Relaxed surfaces of GaO (Imm2)

Miller indices refer to the conventional cell with roughly a = 3.1 Å, b = 8.2 Å, c = 5.0 Å. A slab's termination, or an adsorbate's site, needn't be the most stable one. Unless it was free, the lattice is the bulk crystal's, which may come from another functional.

A (110) slab (6 Ga and 6 O atoms), relaxed in r2SCAN:
12
Lattice="4.8698 0 0 -2.4349 4.3567 0 0 0 21.1516" pbc="T T F"
O -0.759 2.625 7.012
Ga 2.57 3.359 7.494
Ga -0.065 1.331 8.047
O 1.685 1.966 8.431
O -0.757 1.361 9.839
Ga 2.409 2.115 10.181
Ga -0.026 0.061 10.971
O 1.678 0.815 11.313
O 4.12 0.209 12.721
Ga 2.37 0.844 13.105
Ga 2.57 3.174 13.657
O -0.759 3.907 14.139

A (110) slab with F added as an adsorbate (1 F, 12 Ga and 12 O atoms, net moment 1 μB), relaxed in r2SCAN with the first 12 atoms held:
25
Lattice="2.4349 4.3567 0 -7.3047 4.3567 0 0 0 21.1516" pbc="T T F"
O -0.759 2.625 5.762
O -3.193 6.982 5.762
Ga -2.3 3.359 6.244
Ga -4.735 7.715 6.244
Ga -0.065 1.331 6.797
Ga -2.5 5.688 6.797
O -3.185 1.966 7.181
O -5.62 6.323 7.181
O -0.757 1.361 8.589
O -3.192 5.717 8.589
Ga -2.461 2.115 8.931
Ga -4.895 6.471 8.931
Ga 0.002 0.058 9.698
Ga -2.504 4.397 9.754
O -5.611 5.165 10.051
O -0.797 5.184 10.05
O 1.707 4.58 11.441
O -3.234 4.509 11.509
Ga -0.051 5.078 11.771
Ga -4.987 5.188 11.874
Ga -4.787 7.507 12.421
Ga -2.433 3.33 12.739
O -0.684 3.718 12.737
O -5.686 3.881 12.862
F -3.217 3.028 14.263

A (110) slab (12 Ga and 12 O atoms), relaxed in r2SCAN with the first 12 atoms held:
24
Lattice="2.4349 4.3567 0 -7.3047 4.3567 0 0 0 21.1516" pbc="T T F"
O -0.759 2.625 5.762
O -3.193 6.982 5.762
Ga -2.3 3.359 6.244
Ga -4.735 7.715 6.244
Ga -0.065 1.331 6.797
Ga -2.5 5.688 6.797
O -3.185 1.966 7.181
O -5.62 6.323 7.181
O -0.757 1.361 8.589
O -3.192 5.717 8.589
Ga -2.461 2.115 8.931
Ga -4.895 6.471 8.931
Ga -0.025 0.06 9.72
Ga -2.46 4.416 9.721
O -5.628 5.174 10.064
O -0.758 5.172 10.064
O -3.186 4.561 11.472
O 1.682 4.562 11.47
Ga -4.934 5.199 11.855
Ga -0.068 5.192 11.857
Ga -2.304 3.165 12.407
Ga -4.734 7.529 12.408
O -5.629 3.907 12.891
O -0.758 3.892 12.887
